Relaxed structures: Ge/Si0.28125Ge0.71875 on Si0.90625Ge0.09375(001)

Each layer is strained to the substrate's lattice, and an alloy is one quasirandom cell.

Bulk Ge, strained in its (001) plane (Ge), relaxed in r2SCAN+rVV10:
{"group": "I4_1/amd", "origin": 2, "cell": {"a": 3.855, "c": 5.796}, "sites": [["Ge", "4a", 0, 0.25, 0.875]]}

Bulk Si0.28125Ge0.71875, strained in its (001) plane (23 Ge and 9 Si atoms), relaxed in r2SCAN+rVV10:
32
Lattice="7.7103 0 0 0 7.7103 0 0 0 11.3554" pbc="T T T"
Ge 0.009 3.877 0.687
Si 3.845 3.883 0.694
Si 0.005 7.686 0.738
Ge 3.851 7.683 0.744
Si 1.901 0.012 2.125
Ge 1.949 3.842 2.125
Ge 5.76 3.868 2.1
Si 5.81 7.698 2.102
Si 1.926 1.903 3.504
Ge 5.783 1.897 3.507
Ge 1.901 5.809 3.539
Ge 5.811 5.814 3.544
Ge 0.029 1.92 4.933
Ge 3.825 1.911 4.932
Si 0.005 5.791 4.957
Ge 3.853 5.798 4.957
Ge 3.824 0 6.41
Ge 0.004 3.881 6.352
Ge 3.852 3.854 6.376
Ge 0.03 7.684 6.387
Ge 1.919 3.867 7.819
Ge 5.792 3.864 7.813
Si 1.926 7.698 7.818
Ge 5.782 7.702 7.813
Ge 1.923 1.897 9.215
Ge 5.787 1.924 9.238
Ge 1.927 5.815 9.265
Ge 5.783 5.788 9.29
Ge 0.005 1.888 10.674
Ge 3.85 1.942 10.674
Si 0.009 5.818 10.677
Si 3.846 5.772 10.677

A superlattice of the two layers (81 Ge and 15 Si atoms), relaxed in r2SCAN:
96
Lattice="7.7103 0 0 0 7.7103 0 0 0 34.4207" pbc="T T T"
Ge 3.852 0.007 0.732
Ge 3.852 3.847 0.707
Ge 0.004 3.873 0.694
Ge 0.004 7.692 0.701
Ge 5.79 0.004 2.162
Ge 1.924 3.857 2.158
Ge 5.786 3.851 2.151
Ge 1.92 7.709 2.169
Ge 1.923 1.93 3.613
Ge 5.787 1.93 3.613
Ge 1.926 5.781 3.616
Ge 5.784 5.781 3.607
Ge 0 1.93 5.068
Ge 3.855 1.929 5.061
Ge 3.857 5.782 5.063
Ge 7.709 5.781 5.065
Ge -0.001 0 6.516
Ge 3.856 0.001 6.514
Ge -0.001 3.856 6.518
Ge 3.856 3.855 6.515
Ge 1.928 0 7.967
Ge 5.782 0.001 7.968
Ge 1.928 3.856 7.967
Ge 5.782 3.856 7.968
Ge 1.928 1.929 9.419
Ge 5.783 1.929 9.419
Ge 1.928 5.783 9.419
Ge 5.783 5.783 9.419
Ge -0.001 1.928 10.871
Ge 3.856 1.93 10.871
Ge 0 5.783 10.87
Ge 3.855 5.781 10.87
Ge 0 0 12.322
Ge 3.855 0 12.316
Ge 0 3.856 12.323
Ge 3.855 3.857 12.326
Ge 1.932 0.003 13.767
Ge 5.779 0.001 13.77
Ge 1.925 3.854 13.778
Ge 5.785 3.856 13.78
Ge 1.93 1.921 15.226
Ge 5.78 1.922 15.227
Ge 1.928 5.79 15.22
Ge 5.782 5.79 15.229
Ge 0 1.894 16.671
Ge 3.855 1.943 16.683
Ge 0.006 5.82 16.677
Ge 3.849 5.767 16.68
Si 0.005 0.005 18.117
Ge 0.003 3.851 18.076
Si 3.851 3.857 18.082
Ge 3.851 7.708 18.131
Si 1.897 0.021 19.503
Ge 1.952 3.832 19.505
Ge 5.758 3.859 19.489
Si 5.814 7.706 19.481
Si 1.926 1.901 20.893
Ge 5.784 1.894 20.899
Ge 1.9 5.81 20.913
Ge 5.812 5.816 20.92
Ge 0.03 1.918 22.322
Ge 3.824 1.91 22.321
Si 0.005 5.792 22.337
Ge 3.852 5.797 22.336
Ge 0.004 3.883 23.738
Ge 3.852 3.855 23.763
Ge 0.031 7.681 23.775
Ge 3.823 7.707 23.797
Ge 1.919 3.868 25.207
Ge 5.792 3.865 25.203
Si 1.926 7.696 25.206
Ge 5.783 7.7 25.202
Ge 1.923 1.895 26.603
Ge 5.787 1.923 26.63
Ge 1.927 5.815 26.656
Ge 5.783 5.787 26.683
Ge 0.006 1.886 28.067
Ge 3.849 1.941 28.066
Si 0.01 5.819 28.068
Si 3.844 5.772 28.069
Ge 0.011 3.879 29.432
Si 3.843 3.883 29.439
Si 0.005 7.684 29.487
Ge 3.851 7.682 29.493
Ge 5.76 3.869 30.839
Si 1.9 0.01 30.875
Ge 1.95 3.843 30.874
Si 5.811 7.696 30.852
Ge 5.783 1.903 32.246
Si 1.926 1.902 32.252
Ge 1.898 5.809 32.296
Ge 5.813 5.808 32.291
Ge 0.026 1.926 33.674
Ge 3.828 1.914 33.674
Si 0 5.784 33.714
Ge 3.856 5.794 33.71
